Relaxed point defects in GaAl3As4 (P-43m)

Each is one defect in a periodic cell, named by the atoms that it adds and removes. Nearby atoms may have rearranged, and its site needn't be the most stable one. Unless it was free, the lattice is the bulk crystal's, which may come from another functional.

One interstitial C atom (Al18As24CGa6, charge +2), loosely relaxed in r2SCAN:
49
Lattice="-5.6759 -5.6759 5.6759 -5.6759 5.6759 5.6759 -5.6759 0 -11.3517" pbc="T T T"
As -7.135 1.389 -7.154
As -9.85 -1.542 -7.005
Ga -5.281 0.256 -6.06
Al -8.525 2.809 -5.676
Al -8.414 -2.992 -5.553
As -7.097 -0.388 -4.266
As -10.005 1.385 -4.297
As -9.942 -4.37 -4.233
C -7.103 -2.155 -4.246
Al -11.354 -2.883 -2.911
Al -11.456 2.794 -2.866
Al -2.82 -0.119 -2.812
Al -5.675 2.807 -2.832
Al -8.881 0.235 -2.486
As -4.335 -1.544 -1.51
As -9.895 4.106 -1.48
As -9.963 -1.564 -1.373
As -12.766 1.327 -1.419
As -7.059 1.375 -1.364
Al -8.412 -2.873 0.021
Ga -11.365 -0.087 0.005
Ga -5.638 -0.129 0.012
Al -8.508 2.788 0.071
As -12.769 -1.503 1.415
As -9.929 1.317 1.404
As -4.254 1.326 1.423
As -7.07 4.19 1.427
As -9.857 -4.279 1.458
As -7.052 -1.483 1.473
Al -11.463 2.683 2.734
Al -14.172 -0.094 2.824
Al -2.868 -0.123 2.831
Al -5.675 2.739 2.834
Al -5.632 -2.925 2.889
Al -8.514 -0.08 2.854
As -7.1 1.34 4.249
As -4.261 4.175 4.236
As -7.103 -4.333 4.256
As -9.919 -1.505 4.268
As -12.788 1.315 4.264
Ga -5.701 -0.121 5.637
Al -8.555 2.755 5.627
Ga -5.68 5.596 5.645
Al -8.515 -2.935 5.683
Ga -11.323 -0.074 5.68
As -7.135 4.197 7.043
As -7.122 -1.482 7.089
As -9.929 1.36 7.095
Al -8.535 -0.066 8.509

One interstitial C atom (Al18As24CGa6, charge +4), loosely relaxed in r2SCAN:
49
Lattice="-5.6759 -5.6759 5.6759 -5.6759 5.6759 5.6759 -5.6759 0 -11.3517" pbc="T T T"
As -7.115 -1.416 -9.89
As -7.187 1.395 -7.093
Ga -5.443 0.243 -5.92
Al -8.517 -2.826 -5.832
Al -8.56 2.83 -5.678
As -9.966 1.441 -4.284
As -4.275 1.402 -4.178
As -9.709 -4.038 -4.029
As -7.326 -1.65 -4.014
Al -11.533 -2.83 -2.856
Al -11.349 2.833 -2.872
C -8.525 -2.839 -2.833
Al -2.829 -0.009 -2.807
Al -8.523 0.168 -2.834
Al -5.692 2.834 -2.8
As -7.334 -4.032 -1.646
As -9.735 -1.636 -1.638
As -12.76 1.4 -1.49
As -4.21 -1.404 -1.379
As -7.072 1.437 -1.39
As -9.944 4.173 -1.396
Ga -5.674 -0.014 0.003
Al -8.469 2.831 0.007
Al -8.52 -2.822 0.162
Ga -11.556 0.218 0.214
As -12.754 -1.501 1.389
As -9.846 1.399 1.418
As -4.275 1.424 1.402
As -7.118 4.262 1.443
As -7.071 -1.404 1.452
Al -5.678 -2.828 2.839
Al -14.188 -0.161 2.834
Al -2.898 0.002 2.805
Al -5.677 2.809 2.833
Al -8.456 0.003 2.866
Al -11.182 2.843 2.856
As -7.111 -4.21 4.245
As -9.91 -1.421 4.212
As -4.279 -1.406 4.221
As -7.079 1.428 4.267
Ga -5.925 5.444 5.435
Al -8.542 -2.849 5.688
Ga -5.677 -0.01 5.66
Al -8.484 2.829 5.663
Ga -11.093 -0.23 5.915
As -7.142 -1.397 7.049
As -9.914 1.471 7.111
Al -8.522 -0.008 8.483
As -9.907 -1.422 9.903

One interstitial C atom (Al18As24CGa6, atomic moments summing to 1 μB), loosely relaxed in r2SCAN:
49
Lattice="-5.6759 -5.6759 5.6759 -5.6759 5.6759 5.6759 -5.6759 0 -11.3517" pbc="T T T"
Al -8.529 -0.063 -8.495
As -7.114 1.464 -7.172
As -9.823 -1.523 -6.984
Ga -5.506 0.218 -5.842
Ga -11.328 -0.057 -5.68
Al -8.518 2.828 -5.683
Al -8.434 -3.111 -5.582
C -7.132 -2.559 -4.258
As -9.997 1.472 -4.268
As -10.003 -4.413 -4.248
As -6.959 -0.717 -4.146
Al -11.328 -2.863 -2.907
Al -11.45 2.824 -2.851
Al -2.883 -0.046 -2.839
Al -5.674 2.829 -2.833
Al -8.653 0.211 -2.695
As -9.873 -1.495 -1.46
As -4.375 -1.534 -1.545
As -12.759 1.285 -1.482
As -9.976 4.182 -1.405
As -7.092 1.487 -1.337
Al -8.402 -2.834 0
Ga -11.317 -0.092 -0.042
Ga -5.665 -0.057 -0.032
Al -8.538 2.834 0.077
As -9.847 -4.174 1.416
As -12.768 -1.456 1.412
As -9.873 1.277 1.402
As -4.254 1.352 1.418
As -7.006 -1.465 1.457
As -7.112 4.212 1.48
Al -11.474 2.55 2.721
Al -5.69 2.755 2.835
Al -5.61 -2.899 2.895
Al -14.218 -0.09 2.855
Al -8.473 -0.093 2.852
As -7.115 -4.318 4.245
As -4.276 4.195 4.228
As -9.916 -1.477 4.28
As -12.792 1.275 4.313
As -7.094 1.355 4.261
Al -8.588 2.779 5.614
Al -8.503 -2.911 5.68
Ga -11.355 -0.094 5.722
Ga -5.733 5.578 5.651
As -7.085 -1.472 7.057
As -9.933 1.357 7.095
As -7.188 4.199 7.057
Al -8.52 -0.089 8.472

One interstitial C atom (Al18As24CGa6, charge -2), loosely relaxed in r2SCAN:
49
Lattice="-5.6759 -5.6759 5.6759 -5.6759 5.6759 5.6759 -5.6759 0 -11.3517" pbc="T T T"
As -7.128 1.479 -7.137
Al -8.601 -2.768 -5.737
Ga -5.701 0.032 -5.743
Al -8.515 2.891 -5.649
As -10.007 -4.236 -4.353
As -7.177 -1.329 -4.355
As -9.984 1.469 -4.292
Al -11.361 -2.803 -2.89
Al -8.575 0.046 -2.887
Al -2.909 0.044 -2.915
Al -11.371 2.928 -2.877
Al -6.076 -2.923 -2.805
Al -14.086 -0.006 -2.741
C -7.634 -3.812 -1.963
As -4.387 -1.386 -1.56
As -10.014 -1.335 -1.467
As -7.15 1.472 -1.472
As -9.893 4.365 -1.5
As -12.742 1.507 -1.385
Al -8.465 -2.933 -0.391
Ga -5.735 0.014 -0.056
Ga -0.055 -0.01 -0.061
Ga -11.368 0.048 0.02
Al -8.618 2.841 -0.022
As -9.901 -4.196 1.253
As -7.234 -1.394 1.296
As -1.516 -1.41 1.354
As -4.294 1.431 1.378
As -12.818 -1.315 1.466
As -10.062 1.495 1.482
As -7.171 4.123 1.495
Al -11.357 -2.839 2.744
Al -5.762 -2.847 2.662
Al -8.563 0.047 2.791
Al -2.879 0.033 2.809
Al -14.135 0.336 2.876
Al -5.707 2.779 2.876
As -7.103 -4.27 4.161
As -9.86 -1.537 4.185
As -4.352 -1.403 4.155
As -4.259 4.246 4.248
As -7.17 1.417 4.279
As -11.869 1.65 5.145
Al -8.487 -2.897 5.628
Al -8.703 2.829 5.608
Ga -5.72 0.003 5.651
Ga -11.14 -0.382 5.905
As -7.124 -1.426 7.07
As -9.813 1.339 7.238

One interstitial C atom (Al18As24CGa6, charge -1, atomic moments summing to 0.5 μB), loosely relaxed in r2SCAN:
49
Lattice="-5.6759 -5.6759 5.6759 -5.6759 5.6759 5.6759 -5.6759 0 -11.3517" pbc="T T T"
As -7.136 1.48 -7.137
Al -8.613 -2.781 -5.752
Ga -5.697 0.043 -5.752
Al -8.52 2.896 -5.653
As -7.207 -1.309 -4.384
As -9.992 -4.238 -4.339
As -9.992 1.481 -4.299
Al -11.386 -2.814 -2.909
Al -6.088 -2.846 -2.862
Al -2.916 0.024 -2.911
Al -8.584 0.068 -2.9
Al -11.367 2.928 -2.87
Al -14.083 -0.009 -2.74
C -7.569 -3.836 -1.909
As -4.389 -1.426 -1.539
As -10.046 -1.317 -1.507
As -7.149 1.461 -1.471
As -9.889 4.369 -1.493
As -12.742 1.506 -1.386
Al -8.529 -2.861 -0.411
Ga -5.742 -0.005 -0.054
Ga -11.376 0.051 0.025
Al -8.607 2.847 -0.026
As -9.905 -4.19 1.257
As -7.226 -1.436 1.291
As -1.501 -1.402 1.368
As -4.303 1.422 1.372
As -12.817 -1.314 1.468
As -10.063 1.502 1.475
As -7.168 4.127 1.497
Al -5.748 -2.853 2.709
Al -11.365 -2.834 2.75
Al -8.566 0.033 2.778
Al -2.883 0.036 2.806
Al -14.123 0.319 2.886
Al -5.696 2.78 2.876
As -7.111 -4.287 4.177
As -9.861 -1.53 4.182
As -4.353 -1.397 4.159
As -4.258 4.25 4.246
As -7.159 1.401 4.26
As -11.879 1.636 5.15
Al -8.493 -2.899 5.631
Al -8.641 2.83 5.625
Ga -5.717 5.662 5.627
Ga -5.722 0.002 5.654
Ga -11.108 -0.405 5.934
As -7.135 -1.425 7.06
As -9.805 1.343 7.235

One interstitial C atom (Al18As24CGa6, charge +1, atomic moments summing to 0.5 μB), loosely relaxed in r2SCAN:
49
Lattice="-5.6759 -5.6759 5.6759 -5.6759 5.6759 5.6759 -5.6759 0 -11.3517" pbc="T T T"
As -7.129 1.425 -7.133
As -9.837 -1.531 -6.969
Ga -5.413 0.228 -5.863
Al -8.531 2.829 -5.672
Al -8.453 -3.101 -5.545
As -7.087 -0.651 -4.267
As -10.04 1.483 -4.274
As -10.002 -4.409 -4.22
C -7.11 -2.451 -4.24
Al -11.352 -2.875 -2.888
Al -2.842 -0.068 -2.84
Al -11.478 2.84 -2.842
Al -8.756 0.225 -2.666
As -4.349 -1.528 -1.55
As -9.904 -1.513 -1.439
As -12.768 1.308 -1.443
As -7.057 1.418 -1.385
As -9.953 4.158 -1.416
Al -8.39 -2.831 -0.004
Ga -11.335 -0.094 -0.026
Ga -5.635 -0.084 -0.016
Al -8.512 2.796 0.043
As -9.819 -4.185 1.436
As -12.769 -1.47 1.417
As -1.516 -1.466 1.379
As -9.869 1.276 1.385
As -4.251 1.348 1.426
As -7.094 4.202 1.431
As -7.005 -1.468 1.459
Al -11.423 2.574 2.72
Al -11.337 -2.846 2.836
Al -8.475 -0.096 2.85
Al -5.687 2.758 2.828
Al -5.613 -2.908 2.899
Al -14.203 -0.094 2.854
Al -2.869 -0.083 2.864
As -4.276 4.192 4.232
As -7.104 -4.324 4.254
As -9.909 -1.483 4.276
As -12.782 1.298 4.286
As -7.1 1.354 4.251
Al -8.58 2.772 5.612
Al -8.505 -2.918 5.685
Ga -11.33 -0.076 5.701
Ga -5.676 -0.066 5.666
Ga -5.722 5.578 5.655
As -7.101 -1.471 7.08
As -9.925 1.364 7.098
Al -8.528 -0.076 8.494

One interstitial C atom (Al18As24CGa6, charge +3, atomic moments summing to 0.5 μB), loosely relaxed in r2SCAN:
49
Lattice="-5.6759 -5.6759 5.6759 -5.6759 5.6759 5.6759 -5.6759 0 -11.3517" pbc="T T T"
As -7.096 -1.4 -9.905
As -7.168 1.386 -7.077
Al -8.519 -2.848 -5.803
Ga -5.543 0.126 -5.795
Al -8.55 2.834 -5.677
As -9.965 1.44 -4.279
As -4.262 1.396 -4.181
As -9.785 -4.124 -4.099
As -7.277 -1.596 -4.071
Al -11.363 2.834 -2.863
C -8.512 -2.851 -2.836
Al -11.494 -2.842 -2.839
Al -2.814 -0.017 -2.795
Al -8.528 0.145 -2.831
Al -5.683 2.839 -2.814
As -7.255 -4.122 -1.569
As -9.791 -1.57 -1.566
As -12.764 1.391 -1.48
As -15.589 -1.403 -1.426
As -4.229 -1.411 -1.389
As -7.074 1.438 -1.397
As -9.946 4.185 -1.399
Ga -5.676 -0.007 0.008
Al -8.482 2.83 0.009
Al -8.518 -2.838 0.131
Ga -11.425 0.071 0.057
As -12.747 -1.483 1.382
As -7.082 -1.41 1.446
As -9.875 1.385 1.396
As -4.273 1.431 1.417
As -7.114 4.273 1.422
Al -5.679 -2.835 2.838
Al -14.184 -0.139 2.831
Al -2.88 -0.003 2.814
Al -11.214 2.824 2.844
Al -5.677 2.844 2.838
Al -8.479 0.003 2.855
As -9.932 -1.404 4.225
As -4.271 -1.413 4.23
As -7.098 -4.218 4.267
As -7.086 1.434 4.256
Ga -5.764 5.606 5.592
Al -8.545 -2.834 5.685
Ga -5.679 -0.005 5.658
Al -8.486 2.843 5.669
Ga -11.255 -0.075 5.76
As -7.127 -1.406 7.062
As -9.932 1.458 7.089
Al -8.534 -0.01 8.475
